Relaxed point defects in Ga2BiP (I-42d)

Each is one defect in a periodic cell, named by the atoms that it adds and removes. Nearby atoms may have rearranged, and its site needn't be the most stable one. Unless it was free, the lattice is the bulk crystal's, which may come from another functional.

Ge in place of one Ga atom (Bi12Ga23GeP12, charge -3), relaxed in HSE06:
48
Lattice="2.9387 -8.8161 -5.7886 2.9387 8.8161 -5.7886 8.8161 -2.9387 5.7886" pbc="T T T"
Bi 5.803 -2.776 -8.779
P 8.835 -0.087 -8.524
Ga 4.405 -4.613 -7.379
Ga 4.429 1.155 -7.255
Ga 7.427 -1.336 -7.082
P 6.418 -5.073 -6.325
P 5.904 -0.016 -5.779
P 5.79 5.873 -5.766
Bi 2.999 -8.672 -5.623
Bi 8.682 -3.122 -5.468
Ga 12.862 -4.313 -4.498
Ga 10.6 -1.522 -4.476
Ga 7.128 1.499 -4.382
Ge 5.247 -7.176 -4.337
Ga 4.68 -1.462 -4.334
Ga 4.613 4.423 -4.288
Ga 6.426 -5.049 -3.905
Bi 3.01 -5.982 -2.967
Bi 8.842 -0.043 -2.961
P 5.915 2.941 -2.961
Bi 8.859 -5.907 -2.942
P 5.805 -2.953 -2.865
P 11.723 -2.932 -2.91
Bi 2.918 -0.022 -2.845
Bi 8.813 5.866 -2.845
Ga 10.268 -4.142 -1.451
Ga 7.306 -1.737 -1.453
Ga 10.253 1.732 -1.48
Ga 4.373 1.849 -1.482
Ga 10.358 -10.028 -1.442
Ga 7.465 -7.692 -1.45
Ga 4.291 -4.114 -1.44
Ga 1.34 -1.698 -1.353
Ga 7.235 4.189 -1.379
Bi 5.906 -5.878 -0.118
P 8.772 2.925 -0.06
P 8.92 -8.814 0.017
Bi 11.752 -5.882 -0.008
P 8.787 -2.944 -0.018
Bi 5.772 -0.003 -0.017
Bi 11.761 -0.014 -0.032
Ga 7.58 -4.418 1.438
Ga 10.023 -1.506 1.439
Ga 7.611 1.431 1.379
Ga 10.05 -7.368 1.512
Ga 4.079 -1.51 1.518
P 8.803 -0.009 2.818
P 8.807 -5.874 2.886

Ge in place of one Ga atom (Bi12Ga23GeP12, charge -2, atomic moments summing to 0.6 μB), loosely relaxed in HSE06:
48
Lattice="2.9387 -8.8161 -5.7886 2.9387 8.8161 -5.7886 8.8161 -2.9387 5.7886" pbc="T T T"
Bi 5.819 -2.802 -8.778
Bi 5.867 2.849 -8.629
P 8.798 -0.082 -8.533
Ga 4.386 -4.619 -7.384
Ga 4.377 1.12 -7.19
Ga 7.41 -1.358 -7.093
P 6.429 -5.107 -6.398
P 5.905 -0.042 -5.78
P 5.82 5.888 -5.753
Bi 3.045 -8.626 -5.665
Bi 8.688 -3.136 -5.478
Ga 12.919 -4.291 -4.465
Ga 4.676 -1.495 -4.352
Ga 10.578 -1.523 -4.448
Ga 7.13 1.466 -4.381
Ga 4.641 4.416 -4.293
Ge 5.066 -7.133 -4.202
Ga 6.514 -5.033 -4.046
P 5.94 2.931 -2.97
Bi 8.838 -5.924 -2.935
P 5.809 -3.01 -2.905
P 11.721 -2.937 -2.905
Bi 8.84 -0.052 -2.937
Bi 2.939 -0.021 -2.887
Bi 8.826 5.887 -2.839
Ga 10.256 -4.138 -1.458
Ga 7.293 -1.773 -1.475
Ga 10.263 1.74 -1.474
Ga 4.415 1.81 -1.517
Ga 10.347 -9.977 -1.448
Ga 7.429 -7.694 -1.439
Ga 4.32 -4.113 -1.417
Ga 1.402 -1.684 -1.368
Ga 7.249 4.194 -1.392
Bi 5.91 -5.887 -0.087
P 8.803 2.97 -0.063
P 8.89 -8.813 0.031
Bi 11.74 -5.897 -0.029
P 8.782 -2.945 -0.022
Bi 5.796 -0.012 -0.034
Bi 11.742 -0.008 -0.003
Ga 7.619 1.466 1.347
Ga 10.001 -1.5 1.443
Ga 10.043 -7.361 1.506
Ga 7.594 -4.409 1.454
Ga 4.093 -1.479 1.52
P 8.785 0.015 2.804
P 8.825 -5.863 2.904

O in place of one P atom (Bi12Ga24OP11, charge +1), loosely relaxed in r2SCAN+rVV10:
48
Lattice="2.9387 -8.8161 -5.7886 2.9387 8.8161 -5.7886 8.8161 -2.9387 5.7886" pbc="T T T"
Bi 5.882 -2.915 -8.603
P 8.727 -0.002 -8.568
Ga 4.207 1.425 -7.461
Ga 4.409 -4.725 -7.207
Ga 7.181 -1.082 -6.99
P 5.923 -5.879 -5.779
Bi 3.048 -2.888 -5.762
Bi 8.808 -2.945 -5.826
Bi 8.752 2.885 -5.804
Bi 2.894 2.964 -5.7
O 6.141 -0.183 -5.53
Ga 4.755 -7.379 -4.355
Ga 12.988 -4.437 -4.366
Ga 10.57 -1.483 -4.373
Ga 4.908 -1.305 -4.437
Ga 7.038 1.228 -4.421
Ga 7.112 -4.412 -4.31
Ga 4.738 4.434 -4.292
P 5.893 2.838 -2.964
Bi 8.844 -5.907 -2.881
Bi 3.033 -5.839 -2.939
P 11.728 -2.999 -2.934
P 5.925 -2.895 -2.926
Bi 8.837 -0.058 -2.863
Bi 3.029 0.002 -2.921
Bi 8.806 5.877 -2.878
Ga 1.495 -1.768 -1.482
Ga 10.291 1.761 -1.465
Ga 7.347 4.064 -1.501
Ga 10.295 -10.006 -1.44
Ga 7.35 -7.63 -1.435
Ga 10.291 -4.166 -1.421
Ga 4.451 -4.061 -1.448
Ga 7.335 -1.77 -1.385
Ga 4.449 1.749 -1.419
P 8.838 -8.813 -0.004
P 8.81 -2.989 0.009
P 2.941 -2.935 -0.004
Bi 0.044 0.002 -0.027
P 8.818 2.92 -0.014
Bi 5.852 -0.025 0.066
Ga 10.017 -7.331 1.445
Ga 7.578 -4.434 1.449
Ga 4.044 -1.477 1.541
Ga 9.98 -1.543 1.495
Ga 7.651 1.451 1.451
P 8.817 -5.88 2.872
P 8.827 -0.018 2.897

O in place of one P atom (Bi12Ga24OP11, charge -1), loosely relaxed in r2SCAN+rVV10:
48
Lattice="2.9387 -8.8161 -5.7886 2.9387 8.8161 -5.7886 8.8161 -2.9387 5.7886" pbc="T T T"
Bi 5.879 0.001 -11.531
Bi 5.973 -2.906 -8.591
P 8.614 0.026 -8.569
Ga 4.547 1.065 -7.586
Ga 4.456 -4.691 -7.252
Ga 6.481 -0.476 -7.123
Bi 8.666 -2.772 -6.085
P 5.947 -5.841 -5.788
Bi 3.099 -2.812 -5.814
Bi 3.122 2.747 -5.842
Bi 8.718 2.837 -5.76
P 5.873 5.849 -5.776
O 6.264 -0.289 -5.121
Ga 10.495 -1.51 -4.533
Ga 4.742 -7.276 -4.354
Ga 7.214 -4.325 -4.405
Ga 12.942 -4.529 -4.315
Ga 4.723 4.339 -4.324
Ga 4.916 -1.366 -4.247
Ga 7.087 1.215 -4.207
P 11.684 -2.933 -3.068
Bi 2.927 -5.745 -3.039
Bi 8.846 -5.878 -2.907
P 5.961 -2.974 -2.852
P 5.91 2.851 -2.89
Bi 8.935 -0.1 -2.81
Bi 3.001 -0.023 -2.85
Bi 8.765 5.858 -2.848
Ga 10.31 -10.02 -1.461
Ga 7.302 -7.62 -1.495
Ga 10.333 -4.108 -1.494
Ga 4.42 -4.139 -1.447
Ga 1.455 -1.765 -1.416
Ga 7.368 -1.783 -1.359
Ga 4.448 1.737 -1.391
Ga 10.421 1.657 -1.42
Ga 7.323 4.06 -1.369
P 8.826 -8.771 -0.071
P 8.845 -3.006 0.027
P 8.87 2.827 -0.034
Bi 5.841 -0.058 0.101
Ga 10.011 -7.217 1.325
Ga 10.069 -1.522 1.449
Ga 7.557 -4.428 1.454
Ga 7.661 1.43 1.466
Ga 3.979 -1.476 1.582
P 8.816 -5.869 2.874
P 8.874 -0.035 2.885

O in place of one P atom (Bi12Ga24OP11, charge -3), loosely relaxed in r2SCAN+rVV10:
48
Lattice="2.9387 -8.8161 -5.7886 2.9387 8.8161 -5.7886 8.8161 -2.9387 5.7886" pbc="T T T"
Bi 5.894 -2.861 -8.668
Bi 5.742 2.746 -8.426
Ga 7.499 -1.005 -7.32
Ga 4.343 -4.55 -7.174
Ga 4.636 0.346 -6.6
O 6.682 0.437 -6.402
Bi 8.787 -2.906 -5.858
P 5.83 -5.803 -5.786
P 5.86 5.856 -5.815
Bi 14.641 -2.908 -5.73
Bi 3.009 -2.799 -5.579
Bi 8.642 2.801 -5.611
Ga 10.686 -1.527 -4.4
Ga 6.642 0.7 -4.393
Ga 4.598 4.364 -4.404
Ga 4.641 -7.226 -4.278
Ga 12.846 -4.425 -4.331
Ga 6.997 -4.322 -4.326
Ga 4.816 -1.046 -4.166
P 5.825 2.808 -3.055
P 6.006 -8.734 -3.027
Bi 8.886 -0.068 -2.986
Bi 8.781 -5.777 -2.857
P 5.8 -2.897 -2.861
P 11.833 -2.91 -2.864
P 11.719 2.923 -2.902
Bi 2.767 0.063 -2.789
Ga 7.241 4.093 -1.595
Ga 10.301 -9.967 -1.479
Ga 7.411 -1.802 -1.499
Ga 4.34 1.828 -1.467
Ga 7.313 -7.53 -1.388
Ga 4.406 -4.22 -1.444
Ga 10.349 -4.084 -1.417
Ga 1.368 -1.765 -1.376
Ga 10.238 1.753 -1.434
Bi 11.835 -0.138 -0.219
Bi 5.898 0.021 -0.125
P 8.717 2.972 -0.056
P 8.851 -8.771 -0.032
P 8.83 -2.924 0.028
Ga 4.175 -1.464 1.345
Ga 7.604 -4.47 1.359
Ga 10.009 -1.343 1.412
Ga 7.527 1.53 1.435
Ga 10.086 -7.411 1.554
Bi 5.898 -2.933 2.843
P 8.797 0.112 2.873

O in place of one P atom (Bi12Ga24OP11, charge -2, atomic moments summing to 0.6 μB), loosely relaxed in r2SCAN+rVV10:
48
Lattice="2.9387 -8.8161 -5.7886 2.9387 8.8161 -5.7886 8.8161 -2.9387 5.7886" pbc="T T T"
Bi 5.877 -0.011 -11.538
P 8.674 -0.074 -8.637
Bi 6.007 -2.802 -8.525
Ga 4.4 0.961 -7.432
Ga 4.483 -4.671 -7.297
Ga 6.542 -0.259 -6.94
Bi 8.645 -2.741 -6.137
P 5.916 -5.856 -5.788
Bi 3.108 -2.825 -5.81
Bi 3.093 2.814 -5.795
Bi 8.725 2.775 -5.772
O 6.237 -0.27 -4.936
Ga 10.491 -1.503 -4.577
Ga 7.201 -4.321 -4.449
Ga 4.754 -7.327 -4.333
Ga 12.943 -4.515 -4.295
Ga 4.694 4.426 -4.292
Ga 4.864 -1.362 -4.174
Ga 7.083 1.256 -4.105
P 11.624 -2.946 -3.101
Bi 2.896 -5.872 -2.969
Bi 8.817 -5.892 -2.931
P 5.943 -3.018 -2.86
P 5.887 2.91 -2.878
Bi 8.795 5.849 -2.915
Bi 8.981 -0.088 -2.816
Bi 2.947 0.002 -2.835
Ga 10.316 -10.037 -1.488
Ga 7.303 -7.683 -1.544
Ga 4.412 -4.206 -1.458
Ga 10.318 -4.137 -1.506
Ga 1.45 -1.786 -1.412
Ga 7.403 -1.809 -1.433
Ga 10.421 1.695 -1.4
Ga 4.437 1.755 -1.401
Ga 7.327 4.115 -1.381
P 8.849 -8.783 -0.094
P 2.963 -2.98 -0.016
P 8.842 -3.017 0.008
Bi 5.914 -0.05 -0.006
P 8.866 2.878 -0.037
Ga 10.069 -7.28 1.344
Ga 7.579 -4.48 1.424
Ga 10.037 -1.5 1.424
Ga 7.66 1.448 1.434
Ga 4.074 -1.444 1.465
P 8.845 -5.9 2.857
P 8.864 -0.019 2.868

O in place of one P atom (Bi12Ga24OP11, atomic moments summing to 0.7 μB), loosely relaxed in r2SCAN+rVV10:
48
Lattice="2.9387 -8.8161 -5.7886 2.9387 8.8161 -5.7886 8.8161 -2.9387 5.7886" pbc="T T T"
Bi 5.89 0.005 -11.554
Bi 6.002 -2.918 -8.562
P 8.622 0.003 -8.535
Ga 4.515 1.118 -7.608
Ga 4.446 -4.692 -7.243
Ga 6.461 -0.438 -7.125
Bi 8.646 -2.839 -6.05
P 5.931 -5.872 -5.786
Bi 3.089 -2.818 -5.809
Bi 3.113 2.76 -5.83
Bi 8.72 2.84 -5.761
P 5.869 5.863 -5.767
O 6.278 -0.303 -5.143
Ga 10.495 -1.465 -4.551
Ga 7.144 -4.357 -4.387
Ga 4.734 -7.309 -4.343
Ga 12.972 -4.488 -4.333
Ga 4.918 -1.363 -4.261
Ga 4.748 4.335 -4.316
Ga 7.097 1.209 -4.222
P 11.68 -2.94 -3.075
Bi 2.951 -5.733 -3.05
Bi 8.871 -5.865 -2.925
Bi 3.011 -0.015 -2.861
P 5.93 2.837 -2.89
Bi 8.772 5.858 -2.855
P 5.941 -2.978 -2.843
Bi 8.916 -0.112 -2.796
Ga 10.304 -10.015 -1.475
Ga 7.306 -7.591 -1.511
Ga 10.321 -4.094 -1.488
Ga 4.408 -4.131 -1.425
Ga 1.467 -1.762 -1.433
Ga 7.352 -1.8 -1.352
Ga 4.454 1.736 -1.395
Ga 10.415 1.656 -1.425
Ga 7.347 4.053 -1.379
P 8.842 -8.753 -0.085
P 8.835 -3.007 0.034
P 8.889 2.83 -0.007
Bi 5.839 -0.058 0.101
Ga 10.002 -7.214 1.331
Ga 10.065 -1.527 1.446
Ga 7.56 -4.438 1.457
Ga 7.667 1.417 1.458
Ga 3.981 -1.472 1.586
P 8.815 -5.873 2.88
P 8.882 -0.041 2.888

O in place of one P atom (Bi12Ga24OP11, charge +1), loosely relaxed in HSE06:
48
Lattice="2.9387 -8.8161 -5.7886 2.9387 8.8161 -5.7886 8.8161 -2.9387 5.7886" pbc="T T T"
Bi 5.887 -2.913 -8.596
P 8.726 -0.007 -8.572
Ga 4.154 1.492 -7.516
Ga 4.409 -4.712 -7.203
Ga 7.197 -1.105 -6.984
P 5.916 -5.884 -5.778
Bi 8.808 -2.954 -5.818
Bi 3.055 -2.874 -5.762
Bi 8.75 2.88 -5.793
O 6.167 -0.209 -5.512
Ga 4.741 -7.384 -4.355
Ga 12.995 -4.44 -4.365
Ga 10.559 -1.474 -4.38
Ga 4.914 -1.321 -4.431
Ga 7.053 1.219 -4.413
Ga 7.112 -4.423 -4.304
Ga 4.737 4.437 -4.286
Bi 3.036 -5.828 -2.954
P 5.893 2.831 -2.967
Bi 8.848 -5.914 -2.878
P 11.717 -2.997 -2.947
P 5.923 -2.907 -2.913
Bi 3.038 -0.007 -2.93
Bi 8.807 5.876 -2.878
Bi 8.847 -0.055 -2.849
Ga 1.498 -1.758 -1.482
Ga 10.29 1.77 -1.462
Ga 7.34 4.071 -1.503
Ga 10.299 -10.011 -1.444
Ga 7.344 -7.629 -1.436
Ga 10.294 -4.171 -1.421
Ga 4.447 -4.078 -1.438
Ga 7.335 -1.765 -1.383
Ga 4.441 1.743 -1.424
P 8.841 -8.809 -0.009
P 8.808 -2.994 0.008
P 2.941 -2.936 -0.004
Bi 0.04 0.001 -0.025
P 8.811 2.926 -0.015
Bi 5.851 -0.02 0.065
Bi 11.699 0.045 0.103
Ga 10.03 -7.316 1.432
Ga 7.648 1.448 1.45
Ga 7.571 -4.437 1.451
Ga 9.984 -1.551 1.494
Ga 4.058 -1.477 1.535
P 8.821 -5.878 2.871
P 8.835 -0.018 2.898

O in place of one P atom (Bi12Ga24OP11, atomic moments summing to 0.7 μB), loosely relaxed in HSE06:
48
Lattice="2.9387 -8.8161 -5.7886 2.9387 8.8161 -5.7886 8.8161 -2.9387 5.7886" pbc="T T T"
Bi 5.895 0.008 -11.534
Bi 6.025 -2.916 -8.558
P 8.62 -0.02 -8.53
Ga 4.504 1.132 -7.615
Ga 4.442 -4.681 -7.244
Ga 6.449 -0.446 -7.125
Bi 8.648 -2.839 -6.065
P 5.918 -5.876 -5.788
Bi 3.094 -2.816 -5.787
Bi 3.112 2.767 -5.825
P 5.87 5.861 -5.779
Bi 8.722 2.849 -5.743
O 6.269 -0.298 -5.138
Ga 10.489 -1.457 -4.558
Ga 7.142 -4.367 -4.386
Ga 4.737 -7.32 -4.331
Ga 12.981 -4.488 -4.33
Ga 4.911 -1.365 -4.258
Ga 4.749 4.337 -4.321
Ga 7.103 1.211 -4.224
Bi 2.965 -5.738 -3.056
P 11.676 -2.937 -3.086
Bi 8.872 -5.874 -2.917
Bi 3.007 -0.02 -2.869
P 5.928 2.835 -2.893
Bi 8.76 5.868 -2.855
P 5.945 -2.979 -2.843
Bi 8.922 -0.115 -2.794
Ga 10.308 -10.027 -1.47
Ga 7.289 -7.586 -1.508
Ga 10.336 -4.105 -1.488
Ga 4.416 -4.142 -1.424
Ga 1.462 -1.758 -1.437
Ga 4.454 1.73 -1.392
Ga 10.418 1.654 -1.427
Ga 7.348 4.063 -1.389
Ga 7.352 -1.791 -1.346
P 8.838 -8.75 -0.097
P 8.839 -3.014 0.026
P 8.892 2.84 -0.015
Bi 5.838 -0.052 0.117
Ga 10.013 -7.223 1.334
Ga 10.067 -1.525 1.44
Ga 7.545 -4.429 1.46
Ga 7.669 1.424 1.453
Ga 3.984 -1.478 1.581
P 8.813 -5.87 2.869
P 8.877 -0.04 2.887

O in place of one P atom (Bi12Ga24OP11, charge -1), loosely relaxed in HSE06:
48
Lattice="2.9387 -8.8161 -5.7886 2.9387 8.8161 -5.7886 8.8161 -2.9387 5.7886" pbc="T T T"
Bi 5.885 0.011 -11.512
Bi 5.995 -2.89 -8.59
P 8.615 -0.002 -8.562
Ga 4.546 1.078 -7.584
Ga 4.456 -4.673 -7.261
Ga 6.476 -0.484 -7.116
Bi 8.657 -2.754 -6.114
P 5.932 -5.848 -5.793
Bi 3.101 -2.81 -5.793
Bi 3.124 2.753 -5.831
P 5.869 5.852 -5.788
Bi 8.72 2.844 -5.743
O 6.261 -0.29 -5.108
Ga 10.491 -1.521 -4.541
Ga 7.22 -4.333 -4.418
Ga 4.748 -7.292 -4.342
Ga 12.955 -4.526 -4.319
Ga 4.72 4.349 -4.324
Ga 4.912 -1.372 -4.239
Ga 7.093 1.216 -4.204
P 11.69 -2.932 -3.072
Bi 2.943 -5.75 -3.047
Bi 8.844 -5.89 -2.899
P 5.969 -2.985 -2.853
Bi 3 -0.023 -2.859
P 5.908 2.853 -2.893
Bi 8.945 -0.109 -2.813
Bi 8.75 5.866 -2.849
Ga 10.31 -10.033 -1.462
Ga 7.288 -7.622 -1.49
Ga 10.342 -4.115 -1.494
Ga 4.425 -4.147 -1.444
Ga 1.449 -1.753 -1.422
Ga 7.364 -1.773 -1.358
Ga 4.448 1.732 -1.389
Ga 10.421 1.653 -1.421
Ga 7.315 4.077 -1.369
P 8.824 -8.776 -0.078
P 8.841 -3.012 0.02
P 8.87 2.839 -0.043
Bi 5.838 -0.055 0.119
Ga 10.019 -7.227 1.329
Ga 10.068 -1.522 1.443
Ga 7.541 -4.42 1.461
Ga 7.663 1.435 1.459
Ga 3.981 -1.48 1.575
P 8.813 -5.867 2.867
P 8.87 -0.035 2.887

O in place of one P atom (Bi12Ga24OP11, charge -3), loosely relaxed in HSE06:
48
Lattice="2.9387 -8.8161 -5.7886 2.9387 8.8161 -5.7886 8.8161 -2.9387 5.7886" pbc="T T T"
Bi 5.882 -2.847 -8.669
Bi 5.718 2.742 -8.43
Ga 7.494 -1.018 -7.329
Ga 4.347 -4.537 -7.17
Ga 4.646 0.353 -6.608
O 6.69 0.403 -6.385
Bi 8.781 -2.907 -5.86
P 5.832 -5.813 -5.792
P 5.865 5.846 -5.82
Bi 14.642 -2.91 -5.727
Bi 3.027 -2.772 -5.574
Bi 8.633 2.802 -5.577
Ga 10.665 -1.518 -4.41
Ga 6.656 0.683 -4.392
Ga 4.588 4.37 -4.398
Ga 4.623 -7.217 -4.275
Ga 12.838 -4.414 -4.336
Ga 7.006 -4.331 -4.328
Ga 4.815 -1.057 -4.139
P 5.833 2.813 -3.064
P 5.998 -8.732 -3.031
Bi 8.892 -0.062 -2.976
Bi 8.788 -5.785 -2.856
P 5.809 -2.913 -2.854
P 11.821 -2.89 -2.886
P 11.724 2.925 -2.911
Bi 2.762 0.068 -2.788
Ga 7.237 4.093 -1.59
Ga 10.295 -9.98 -1.473
Ga 7.409 -1.794 -1.495
Ga 4.351 1.827 -1.477
Ga 7.295 -7.518 -1.384
Ga 4.414 -4.246 -1.448
Ga 10.363 -4.084 -1.427
Ga 1.373 -1.765 -1.38
Ga 10.246 1.754 -1.435
Bi 11.831 -0.134 -0.228
Bi 5.896 0.023 -0.117
P 8.72 2.97 -0.063
P 8.845 -8.765 -0.037
P 8.84 -2.923 0.02
Ga 7.599 -4.463 1.354
Ga 4.175 -1.471 1.351
Ga 10.009 -1.335 1.411
Ga 7.535 1.53 1.438
Ga 10.103 -7.402 1.54
Bi 5.893 -2.944 2.849
P 8.796 0.109 2.887

O in place of one P atom (Bi12Ga24OP11, charge -2, atomic moments summing to 0.6 μB), relaxed in HSE06:
48
Lattice="2.9387 -8.8161 -5.7886 2.9387 8.8161 -5.7886 8.8161 -2.9387 5.7886" pbc="T T T"
Bi 5.881 -0.005 -11.535
P 8.714 -0.081 -8.69
Bi 6.023 -2.779 -8.53
Ga 4.435 1.01 -7.483
Ga 4.492 -4.646 -7.317
Ga 6.549 -0.279 -6.847
Bi 8.622 -2.73 -6.133
P 5.917 -5.839 -5.8
Bi 3.112 -2.819 -5.813
Bi 8.71 2.745 -5.77
Bi 3.104 2.808 -5.811
P 5.899 5.833 -5.807
O 6.136 -0.244 -4.858
Ga 10.492 -1.52 -4.587
Ga 4.79 -7.338 -4.355
Ga 7.212 -4.33 -4.433
Ga 12.962 -4.511 -4.304
Ga 4.676 4.428 -4.292
Ga 4.827 -1.384 -4.12
Ga 7.061 1.238 -4.087
P 11.639 -2.941 -3.104
Bi 2.928 -5.866 -3.015
Bi 8.826 -5.891 -2.912
P 5.885 2.915 -2.879
Bi 8.778 5.851 -2.909
P 5.946 -3.035 -2.837
Bi 8.986 -0.1 -2.832
Bi 2.925 0.006 -2.818
Ga 7.297 -7.693 -1.555
Ga 10.321 -10.047 -1.495
Ga 10.332 -4.132 -1.507
Ga 4.407 -4.229 -1.449
Ga 1.441 -1.783 -1.41
Ga 7.417 -1.806 -1.43
Ga 10.413 1.676 -1.406
Ga 4.433 1.759 -1.408
Ga 7.307 4.128 -1.363
P 8.849 -8.79 -0.103
P 8.844 -3.024 0.017
Bi 5.926 -0.042 -0.023
P 8.869 2.884 -0.04
Ga 10.073 -7.276 1.33
Ga 7.553 -4.485 1.43
Ga 10.047 -1.495 1.418
Ga 4.096 -1.442 1.438
Ga 7.656 1.456 1.435
P 8.841 -5.906 2.856
P 8.865 -0.013 2.865

Ti in place of one Ga atom (Bi12Ga23P12Ti, charge +1), loosely relaxed in r2SCAN+rVV10:
48
Lattice="2.9387 -8.8161 -5.7886 2.9387 8.8161 -5.7886 8.8161 -2.9387 5.7886" pbc="T T T"
Bi 5.905 0.037 -11.479
Bi 5.881 -2.936 -8.698
Bi 5.84 2.931 -8.708
P 8.858 -0.08 -8.6
Ga 4.365 -4.662 -7.283
Ga 7.33 -1.231 -7.185
Ga 4.356 1.174 -7.216
P 5.877 -5.873 -5.886
Bi 8.805 -2.983 -5.759
P 5.87 0.009 -5.807
P 11.778 -0.007 -5.752
Ga 4.69 -1.459 -4.359
Ga 7.066 1.465 -4.355
Ga 4.698 4.418 -4.353
Ti 4.815 -7.31 -4.265
Ga 7.023 -4.446 -4.324
Ga 12.91 -4.434 -4.331
Ga 10.543 -1.458 -4.33
Bi 8.824 -5.891 -2.897
P 5.861 -2.936 -2.917
P 11.739 -2.941 -2.916
Bi 2.926 -0.006 -2.924
Bi 8.803 0.004 -2.889
P 5.892 2.953 -2.934
Ga 4.419 -4.129 -1.458
Ga 10.279 -4.116 -1.457
Ga 7.326 -1.763 -1.452
Ga 4.426 1.751 -1.528
Ga 10.289 1.754 -1.457
Ga 7.341 4.127 -1.458
Ga 10.286 -9.994 -1.429
Ga 7.386 -7.634 -1.415
Ga 1.478 -1.727 -1.417
Bi 5.89 -5.874 0.004
Bi 11.747 -5.865 -0.012
P 2.944 -2.945 -0.013
P 8.808 -2.941 -0.024
Bi 5.875 0.022 -0.032
Bi 11.742 0.015 0.009
P 8.821 2.935 -0.026
Ga 7.639 -4.391 1.44
Ga 4.14 -1.465 1.416
Ga 9.982 -1.477 1.438
Ga 7.633 1.474 1.432
Ga 9.981 -7.293 1.453
P 8.806 -5.838 2.914
Bi 5.893 -2.935 2.902
P 8.796 -0.014 2.879

Ti in place of one Ga atom (Bi12Ga23P12Ti, charge -1, atomic moments summing to 1.5 μB), loosely relaxed in r2SCAN+rVV10:
48
Lattice="2.9387 -8.8161 -5.7886 2.9387 8.8161 -5.7886 8.8161 -2.9387 5.7886" pbc="T T T"
Bi 5.876 0.014 -11.493
Bi 5.86 -2.903 -8.718
P 8.881 -0.072 -8.552
Ga 4.399 -4.654 -7.284
Ga 7.353 -1.235 -7.185
Ga 4.403 1.211 -7.249
P 5.927 -5.83 -5.926
P 5.867 -0.004 -5.807
Bi 8.814 -2.976 -5.734
P 11.816 -0.02 -5.739
Ga 12.895 -4.408 -4.386
Ga 4.667 -1.453 -4.353
Ga 7.097 1.475 -4.402
Ga 4.683 4.431 -4.355
Ti 4.875 -7.344 -4.323
Ga 7.012 -4.44 -4.336
Ga 10.569 -1.465 -4.325
P 5.928 2.961 -2.977
Bi 2.961 -5.875 -2.922
Bi 8.793 -5.901 -2.88
P 5.85 -2.932 -2.91
P 11.745 -2.949 -2.899
Bi 2.921 -0.006 -2.878
Bi 8.801 0.001 -2.895
Ga 4.359 -4.11 -1.462
Ga 4.451 1.811 -1.543
Ga 10.284 1.75 -1.452
Ga 7.343 4.149 -1.468
Ga 10.312 -10.02 -1.42
Ga 7.408 -7.696 -1.383
Ga 10.277 -4.128 -1.449
Ga 7.307 -1.751 -1.44
Ga 1.402 -1.734 -1.398
Bi 5.906 -5.865 -0.051
Bi 11.733 -5.887 0.003
P 2.921 -2.921 -0.005
P 8.801 -2.938 -0.018
Bi 5.825 0.015 -0.017
Bi 11.74 -0.003 0.009
P 8.79 2.922 -0.03
Ga 7.624 -4.409 1.439
Ga 7.597 1.466 1.429
Ga 10.005 -7.35 1.517
Ga 4.093 -1.475 1.481
Ga 9.984 -1.48 1.458
P 8.796 -5.861 2.891
Bi 5.901 -2.92 2.884
P 8.791 0.004 2.878

Ti in place of one Ga atom (Bi12Ga23P12Ti, charge -3, atomic moments summing to 1.4 μB), loosely relaxed in r2SCAN+rVV10:
48
Lattice="2.9387 -8.8161 -5.7886 2.9387 8.8161 -5.7886 8.8161 -2.9387 5.7886" pbc="T T T"
Bi 5.884 0.084 -11.466
Bi 5.865 -2.833 -8.638
Ga 4.444 -4.723 -7.305
Ga 4.444 1.2 -7.241
Ga 7.56 -1.239 -7.135
P 6.135 -5.707 -6.061
Bi 2.973 -3.007 -5.78
P 5.946 -0.009 -5.834
P 5.781 5.971 -5.732
Bi 8.588 -3.174 -5.49
Ti 4.906 -7.137 -4.469
Ga 10.55 -1.583 -4.495
Ga 12.916 -4.403 -4.375
Ga 4.752 -1.505 -4.406
Ga 7.154 1.5 -4.426
Ga 4.629 4.462 -4.302
Ga 6.254 -5.172 -3.561
Bi 8.896 -5.845 -2.984
Bi 2.968 -0.063 -2.962
Bi 8.858 -0.042 -2.972
P 5.969 2.978 -3.012
Bi 2.97 -5.873 -2.915
P 11.76 -2.92 -2.904
P 5.895 -8.714 -2.848
P 5.822 -2.914 -2.832
Ga 4.485 1.763 -1.635
Ga 7.518 -7.663 -1.482
Ga 10.26 1.76 -1.494
Ga 10.311 -10.006 -1.445
Ga 10.351 -4.17 -1.443
Ga 4.252 -4.01 -1.394
Ga 1.376 -1.678 -1.412
Ga 7.346 -1.741 -1.437
Ga 7.254 4.227 -1.383
Bi 5.921 -5.845 -0.156
P 8.799 2.953 -0.061
P 8.886 -8.827 0.034
P 8.846 -2.955 -0.038
Bi 5.861 0.026 -0.031
Bi 11.745 0.017 -0.018
Ga 7.578 -4.373 1.412
Ga 10.02 -1.492 1.43
Ga 7.668 1.459 1.4
Ga 9.993 -7.345 1.537
Ga 4.066 -1.376 1.501
P 8.816 -0.022 2.839
P 8.775 -5.82 2.867
Bi 5.841 -2.896 2.882
